Relaxed point defects in Ca2Bi2Te5 (P-3m1)

Each is one defect in a periodic cell, named by the atoms that it adds and removes. Nearby atoms may have rearranged, and its site needn't be the most stable one. Unless it was free, the lattice is the bulk crystal's, which may come from another functional.

Ca in place of one Bi atom (Bi31Ca33Te80, charge -1), relaxed in r2SCAN+rVV10:
144
Lattice="17.7494 0 0 8.8747 15.3714 0 0 0 17.8684" pbc="T T T"
Te 0.001 0 0.004
Te 4.438 -0.001 0.005
Te 8.876 0.001 0.007
Te 6.655 3.843 0.005
Te 11.097 3.839 0.003
Te 15.532 3.842 0.005
Te 19.965 3.844 0.005
Te 4.438 7.684 0.008
Te 8.876 7.685 0.005
Te 13.311 7.683 0.007
Te 17.75 7.681 0.012
Te 6.657 11.527 0.006
Te 11.097 11.53 0.005
Te 15.529 11.53 0.013
Te 19.972 11.53 0.012
Te 22.189 15.368 0.004
Ca 4.431 2.561 1.868
Ca 8.874 2.567 1.867
Ca 13.318 2.556 1.869
Ca 17.748 2.557 1.869
Ca 6.66 6.403 1.868
Ca 11.09 6.397 1.867
Ca 15.523 6.398 1.864
Ca 19.974 6.399 1.865
Ca 8.879 10.25 1.87
Ca 13.305 10.241 1.863
Ca 17.751 10.247 1.859
Ca 22.195 10.243 1.864
Ca 11.09 14.093 1.869
Ca 15.531 14.1 1.863
Ca 19.97 14.098 1.863
Ca 24.41 14.09 1.868
Te 2.23 1.287 3.707
Te 6.663 1.29 3.706
Te 11.088 1.286 3.707
Te 15.52 1.282 3.706
Te 4.447 5.127 3.707
Te 8.875 5.123 3.724
Te 13.303 5.122 3.704
Te 17.749 5.125 3.712
Te 6.661 8.958 3.706
Te 11.094 8.951 3.703
Te 15.535 8.965 3.708
Te 19.97 8.967 3.709
Te 8.874 12.796 3.704
Te 13.317 12.807 3.711
Te 17.751 12.808 3.708
Te 22.185 12.807 3.711
Ca 8.874 15.369 5.585
Bi 8.872 0.008 5.754
Bi 6.64 3.837 5.756
Bi 11.109 3.835 5.756
Bi 15.578 3.824 5.807
Bi 19.927 3.833 5.804
Bi 4.445 7.686 5.755
Bi 8.876 7.705 5.754
Bi 13.31 7.68 5.756
Bi 17.752 7.682 5.771
Bi 15.528 11.53 5.768
Bi 19.972 11.532 5.769
Bi 11.106 11.571 5.8
Bi 24.396 11.576 5.805
Bi 13.278 15.341 5.802
Bi 22.215 15.341 5.803
Te 4.429 2.555 7.446
Te 8.875 2.561 7.434
Te 13.326 2.554 7.448
Te 17.757 2.58 7.438
Te 6.659 6.407 7.434
Te 11.097 6.404 7.434
Te 15.528 6.414 7.444
Te 19.977 6.417 7.446
Te 13.323 10.235 7.443
Te 17.751 10.247 7.442
Te 22.183 10.24 7.444
Te 8.879 10.261 7.445
Te 11.114 14.078 7.434
Te 15.541 14.088 7.443
Te 19.957 14.089 7.444
Te 24.389 14.083 7.437
Te 2.212 1.276 10.426
Te 6.656 1.278 10.435
Te 11.092 1.278 10.436
Te 15.533 1.278 10.425
Te 4.434 5.125 10.434
Te 8.874 5.124 10.433
Te 13.313 5.126 10.434
Te 17.748 5.136 10.435
Te 6.652 8.966 10.436
Te 11.095 8.967 10.436
Te 15.532 8.968 10.444
Te 19.967 8.967 10.443
Te 8.872 12.812 10.428
Te 13.323 12.802 10.436
Te 17.749 12.808 10.444
Te 22.173 12.802 10.433
Bi 6.655 3.84 12.111
Bi 11.096 3.841 12.112
Bi 15.537 3.84 12.105
Bi 19.963 3.84 12.104
Bi 4.436 7.684 12.115
Bi 8.875 7.686 12.113
Bi 13.315 7.686 12.115
Bi 17.75 7.682 12.124
Bi 11.097 11.532 12.107
Bi 15.529 11.529 12.125
Bi 19.972 11.528 12.123
Bi 24.402 11.531 12.106
Bi 8.875 15.369 12.104
Bi 13.31 15.364 12.105
Bi 17.751 15.368 12.116
Bi 22.191 15.364 12.105
Te 4.437 2.562 14.163
Te 8.876 2.564 14.165
Te 13.313 2.561 14.163
Te 17.749 2.561 14.165
Te 6.657 6.403 14.165
Te 11.092 6.404 14.165
Te 15.528 6.403 14.171
Te 19.97 6.402 14.17
Te 8.874 10.249 14.165
Te 13.309 10.245 14.172
Te 17.749 10.248 14.185
Te 22.19 10.244 14.171
Te 11.092 14.092 14.166
Te 15.531 14.096 14.171
Te 19.969 14.093 14.17
Te 24.407 14.091 14.165
Ca 2.221 1.283 16.027
Ca 6.656 1.285 16.028
Ca 11.096 1.281 16.026
Ca 15.531 1.281 16.027
Ca 4.438 5.122 16.028
Ca 8.876 5.123 16.03
Ca 13.311 5.121 16.027
Ca 17.749 5.122 16.027
Ca 6.66 8.964 16.029
Ca 11.092 8.966 16.028
Ca 15.531 8.966 16.03
Ca 19.969 8.966 16.029
Ca 8.876 12.807 16.028
Ca 13.313 12.811 16.027
Ca 17.75 12.809 16.03
Ca 22.19 12.808 16.027
